Relaxed structures from a DFT study of the recoil ejection of Ge from the surface of bare Ge(111), with adatoms and rest atoms (2×2)

They can include metastable forms, forms that only their symmetry keeps from distorting, and reference structures, such as a clean host or a free molecule. Many lattices were held, and may come from another functional. Learned potentials proposed many of the starting structures, and made any amorphous part.

A slab (75 Ge and 12 H atoms), relaxed in r2SCAN with the first 36 atoms held:
87
Lattice="13.8561 0 0 -6.9281 11.9997 0 0 0 24.2" pbc="T T F"
H 0.022 0.011 2.003
H 6.934 0.01 2
H 3.463 1.998 2.003
H 10.391 2.024 2.003
H 0.006 4.01 2
H 6.949 4.011 2.003
H 3.463 6.024 2.003
H 10.391 5.998 2.003
H 0.021 8.011 2.003
H 6.934 8.01 2
H -3.465 10.024 2.003
H 3.463 9.998 2.003
Ge 0 0 3.544
Ge 6.928 0 3.544
Ge 3.464 2 3.544
Ge 10.392 2 3.544
Ge 0 4 3.544
Ge 6.928 4 3.544
Ge -3.464 6 3.544
Ge 3.464 6 3.544
Ge 0 8 3.544
Ge 6.928 8 3.544
Ge -3.464 10 3.544
Ge 3.464 10 3.544
Ge 4.619 0 4.36
Ge 11.547 0 4.36
Ge 1.155 2 4.36
Ge 8.083 2 4.36
Ge -2.309 4 4.36
Ge 4.619 4 4.36
Ge 1.155 6 4.36
Ge 8.083 6 4.36
Ge -2.309 8 4.36
Ge 4.619 8 4.36
Ge -5.773 10 4.36
Ge 1.155 10 4.36
Ge 4.701 0.006 6.803
Ge 11.55 0.006 6.844
Ge 8.044 1.933 6.803
Ge 1.119 2.073 6.803
Ge -2.227 4.006 6.803
Ge 4.622 4.007 6.844
Ge 1.117 5.933 6.803
Ge 8.046 6.075 6.803
Ge -2.305 8.006 6.845
Ge 4.7 8.005 6.803
Ge 8.044 9.934 6.803
Ge 1.119 10.073 6.803
Ge 2.312 0.001 7.257
Ge 9.237 4.001 7.254
Ge 2.31 8.002 7.257
Ge 9.259 0.003 7.744
Ge 5.766 2.021 7.745
Ge 12.696 1.989 7.744
Ge 2.331 4.003 7.745
Ge -1.161 6.02 7.745
Ge 5.767 5.991 7.744
Ge -4.598 8.005 7.745
Ge -1.16 9.99 7.745
Ge 5.765 10.019 7.745
Ge 9.249 4.02 9.648
Ge 2.32 0.02 9.651
Ge 2.321 8.02 9.651
Ge 9.076 0.015 10.256
Ge 5.868 1.867 10.256
Ge -1.066 2.153 10.255
Ge 2.15 4.013 10.256
Ge -1.061 5.868 10.257
Ge 5.86 6.153 10.255
Ge 9.075 8.014 10.256
Ge 5.863 9.867 10.256
Ge -1.064 10.156 10.258
Ge 0.11 0.009 10.802
Ge 3.423 1.925 10.804
Ge 10.345 2.101 10.798
Ge 7.038 4.011 10.799
Ge 10.349 5.925 10.805
Ge 3.416 6.101 10.803
Ge 0.109 8.011 10.801
Ge 3.418 9.926 10.806
Ge -3.509 10.1 10.8
Ge 6.934 0.01 11.516
Ge 0.006 4.008 11.514
Ge 6.93 8.008 11.514
Ge 2.317 0.008 12.246
Ge 9.242 4.01 12.243
Ge 2.313 8.01 12.247
